Relaxed crystal structures

InSb2Se4Br (C2/m), relaxed in HSE06+D3:
{"group": "C2/m", "cell": {"a": 20.421, "b": 3.956, "c": 11.712, "beta": 118.16}, "sites": [["In", "4i", 0.162, 0, 0.4365], ["Sb", "4i", 0.2035, 0, 0.0971], ["Sb", "4i", 0.451, 0, 0.2233], ["Se", "4i", 0.0371, 0, 0.2112], ["Se", "4i", 0.1788, 0, 0.8575], ["Se", "4i", 0.2856, 0, 0.6575], ["Se", "4i", 0.4024, 0, 0.9741], ["Br", "4i", 0.3985, 0, 0.4683]]}

ZnAlSbBr2 (C2221), relaxed in HSE06+D3:
{"group": "C222_1", "cell": {"a": 15.845, "b": 6.026, "c": 6.028}, "sites": [["Al", "4a", 0.0931, 0, 0], ["Zn", "4a", 0.4151, 0, 0], ["Sb", "4b", 0, 0.2449, 0.25], ["Br", "8c", 0.1784, 0.7662, 0.2242]]}

CaMgSbBr (P-3m1), relaxed in HSE06+D3:
{"group": "P-3m1", "cell": {"a": 4.491, "c": 13.162}, "sites": [["Ca", "2c", 0, 0, 0.2879], ["Mg", "2d", "1/3", "2/3", 0.9278], ["Sb", "2d", "1/3", "2/3", 0.1455], ["Br", "2d", "1/3", "2/3", 0.6081]]}

CaCdSbBr (P-3m1), relaxed in HSE06+D3:
{"group": "P-3m1", "cell": {"a": 4.508, "c": 13.198}, "sites": [["Ca", "2c", 0, 0, 0.2904], ["Cd", "2d", "1/3", "2/3", 0.929], ["Sb", "2d", "1/3", "2/3", 0.1518], ["Br", "2d", "1/3", "2/3", 0.6068]]}

SrCdSbBr (P-3m1), relaxed in HSE06+D3:
{"group": "P-3m1", "cell": {"a": 4.627, "c": 13.516}, "sites": [["Sr", "2c", 0, 0, 0.2896], ["Cd", "2d", "1/3", "2/3", 0.9268], ["Sb", "2d", "1/3", "2/3", 0.1442], ["Br", "2d", "1/3", "2/3", 0.603]]}

BaMgSbBr (P-3m1), relaxed in r2SCAN+rVV10:
{"group": "P-3m1", "cell": {"a": 4.804, "c": 14.19}, "sites": [["Ba", "2c", 0, 0, 0.2871], ["Mg", "2d", "1/3", "2/3", 0.929], ["Sb", "2d", "1/3", "2/3", 0.1326], ["Br", "2d", "1/3", "2/3", 0.6012]]}

CuSbBr (R-3m), relaxed in r2SCAN+rVV10:
{"group": "R-3m", "cell": {"a": 4.049, "c": 33.412}, "sites": [["Sb", "6c", 0, 0, 0.3576], ["Cu", "6c", 0, 0, 0.4331], ["Br", "6c", 0, 0, 0.1216]]}

Ga3SbSe2Br2 (Imm2), relaxed in r2SCAN+rVV10:
{"group": "Imm2", "cell": {"a": 4.002, "b": 20.007, "c": 5.692}, "sites": [["Ga", "2a", 0, 0, 0], ["Sb", "2b", 0, 0.5, 0.784], ["Ga", "4d", 0, 0.607, 0.0458], ["Se", "4d", 0, 0.1083, 0.8061], ["Br", "4d", 0, 0.7026, 0.8237]]}

Ga3SbSe2Br2 (Imm2), relaxed in HSE06+D3:
{"group": "Imm2", "cell": {"a": 3.981, "b": 19.938, "c": 5.626}, "sites": [["Ga", "2a", 0, 0, 0], ["Sb", "2b", 0, 0.5, 0.7862], ["Ga", "4d", 0, 0.6073, 0.0465], ["Se", "4d", 0, 0.1086, 0.8081], ["Br", "4d", 0, 0.7022, 0.8182]]}

Ga2SbSeBr (Cmc21), relaxed in HSE06+D3:
{"group": "Cmc2_1", "cell": {"a": 4.036, "b": 20.55, "c": 6.666}, "sites": [["Ga", "4a", 0, 0.0657, 0], ["Sb", "4a", 0, 0.0557, 0.3906], ["Ga", "4a", 0, 0.618, 0.5372], ["Se", "4a", 0, 0.6284, 0.9014], ["Br", "4a", 0, 0.7209, 0.4]]}

HgSbS2Br (C2/m), relaxed in HSE06+D3:
{"group": "C2/m", "cell": {"a": 13.479, "b": 3.948, "c": 9.077, "beta": 89.03}, "sites": [["Hg", "2a", 0, 0, 0], ["Hg", "2c", 0, 0, 0.5], ["Sb", "4i", 0.7202, 0, 0.1867], ["S", "4i", 0.6598, 0, 0.9319], ["S", "4i", 0.0851, 0, 0.2292], ["Br", "4i", 0.6384, 0, 0.5657]]}
